Relaxed crystal structures

Ca2GdO3 (P-3m1), relaxed in r2SCAN:
{"group": "P-3m1", "cell": {"a": 3.387, "c": 8.444}, "sites": [["Ca", "2d", "1/3", "2/3", 0.3371], ["Gd", "1a", 0, 0, 0], ["O", "1b", 0, 0, 0.5], ["O", "2d", "1/3", "2/3", 0.8279]]}

CsGdRu4Si4 (P4/mmm), relaxed in r2SCAN:
{"group": "P4/mmm", "cell": {"a": 4.196, "c": 11.84}, "sites": [["Gd", "1a", 0, 0, 0], ["Cs", "1d", 0.5, 0.5, 0.5], ["Ru", "4i", 0, 0.5, 0.201], ["Si", "2h", 0.5, 0.5, 0.1096], ["Si", "2g", 0, 0, 0.2861]]}

CsGdOs4Si4 (P4/mmm), relaxed in r2SCAN:
{"group": "P4/mmm", "cell": {"a": 4.163, "c": 12.034}, "sites": [["Gd", "1a", 0, 0, 0], ["Cs", "1d", 0.5, 0.5, 0.5], ["Os", "4i", 0, 0.5, 0.2008], ["Si", "2h", 0.5, 0.5, 0.1038], ["Si", "2g", 0, 0, 0.2919]]}

CsGdCo4Si4 (P4/mmm), relaxed in r2SCAN:
{"group": "P4/mmm", "cell": {"a": 3.884, "c": 12.112}, "sites": [["Gd", "1a", 0, 0, 0], ["Cs", "1d", 0.5, 0.5, 0.5], ["Co", "4i", 0, 0.5, 0.1986], ["Si", "2h", 0.5, 0.5, 0.1049], ["Si", "2g", 0, 0, 0.2869]]}

CsGdIr4Si4 (P4/mmm), relaxed in r2SCAN:
{"group": "P4/mmm", "cell": {"a": 4.097, "c": 12.209}, "sites": [["Gd", "1a", 0, 0, 0], ["Cs", "1d", 0.5, 0.5, 0.5], ["Ir", "4i", 0, 0.5, 0.1991], ["Si", "2h", 0.5, 0.5, 0.1009], ["Si", "2g", 0, 0, 0.2978]]}

NaGdRu3Si3 (P4/nmm), relaxed in r2SCAN:
{"group": "P4/nmm", "origin": 1, "cell": {"a": 4.2, "c": 16.006}, "sites": [["Ru", "2a", 0, 0, 0], ["Ru", "4f", 0, 0, 0.2966], ["Si", "2c", 0, 0.5, 0.0687], ["Gd", "2c", 0, 0.5, 0.8481], ["Si", "2c", 0, 0.5, 0.2279], ["Si", "2c", 0, 0.5, 0.6386], ["Na", "2c", 0, 0.5, 0.4382]]}

NaGdOs3Si3 (P4/nmm), relaxed in r2SCAN:
{"group": "P4/nmm", "origin": 1, "cell": {"a": 4.202, "c": 16.15}, "sites": [["Os", "2a", 0, 0, 0], ["Os", "4f", 0, 0, 0.2954], ["Si", "2c", 0, 0.5, 0.07], ["Gd", "2c", 0, 0.5, 0.848], ["Si", "2c", 0, 0.5, 0.2256], ["Si", "2c", 0, 0.5, 0.6373], ["Na", "2c", 0, 0.5, 0.4383]]}

NaGd2Os5Si5 (P4/nmm), relaxed in r2SCAN:
{"group": "P4/nmm", "origin": 1, "cell": {"a": 4.194, "c": 25.812}, "sites": [["Os", "2a", 0, 0, 0], ["Os", "4f", 0, 0, 0.1862], ["Os", "4f", 0, 0, 0.3717], ["Si", "2c", 0, 0.5, 0.0441], ["Gd", "2c", 0, 0.5, 0.907], ["Si", "2c", 0, 0.5, 0.1423], ["Si", "2c", 0, 0.5, 0.7695], ["Gd", "2c", 0, 0.5, 0.2812], ["Si", "2c", 0, 0.5, 0.6721], ["Si", "2c", 0, 0.5, 0.4139], ["Na", "2c", 0, 0.5, 0.5388]]}

NaGd2Os5Si5 (P4/nmm), relaxed in r2SCAN:
{"group": "P4/nmm", "origin": 1, "cell": {"a": 4.159, "c": 26.199}, "sites": [["Os", "2a", 0, 0, 0], ["Os", "4f", 0, 0, 0.1844], ["Si", "4f", 0, 0, 0.3705], ["Si", "2c", 0, 0.5, 0.0444], ["Gd", "2c", 0, 0.5, 0.9071], ["Si", "2c", 0, 0.5, 0.1404], ["Si", "2c", 0, 0.5, 0.7703], ["Gd", "2c", 0, 0.5, 0.2776], ["Os", "2c", 0, 0.5, 0.6785], ["Os", "2c", 0, 0.5, 0.4148], ["Na", "2c", 0, 0.5, 0.536]]}

NaGd2Os5Si5 (P4/nmm), relaxed in r2SCAN:
{"group": "P4/nmm", "origin": 1, "cell": {"a": 4.194, "c": 51.6}, "sites": [["Os", "2a", 0, 0, 0], ["Os", "2b", 0, 0, 0.5], ["Os", "4f", 0, 0, 0.0926], ["Os", "4f", 0, 0, 0.2208], ["Os", "4f", 0, 0, 0.3135], ["Os", "4f", 0, 0, 0.4066], ["Si", "2c", 0, 0.5, 0.022], ["Si", "2c", 0, 0.5, 0.0707], ["Si", "2c", 0, 0.5, 0.8862], ["Si", "2c", 0, 0.5, 0.1997], ["Si", "2c", 0, 0.5, 0.7573], ["Si", "2c", 0, 0.5, 0.7086], ["Si", "2c", 0, 0.5, 0.3355], ["Si", "2c", 0, 0.5, 0.3845], ["Si", "2c", 0, 0.5, 0.5713], ["Si", "2c", 0, 0.5, 0.5221], ["Gd", "2c", 0, 0.5, 0.9524], ["Gd", "2c", 0, 0.5, 0.2659], ["Gd", "2c", 0, 0.5, 0.6397], ["Gd", "2c", 0, 0.5, 0.4535], ["Na", "2c", 0, 0.5, 0.1374], ["Na", "2c", 0, 0.5, 0.824]]}
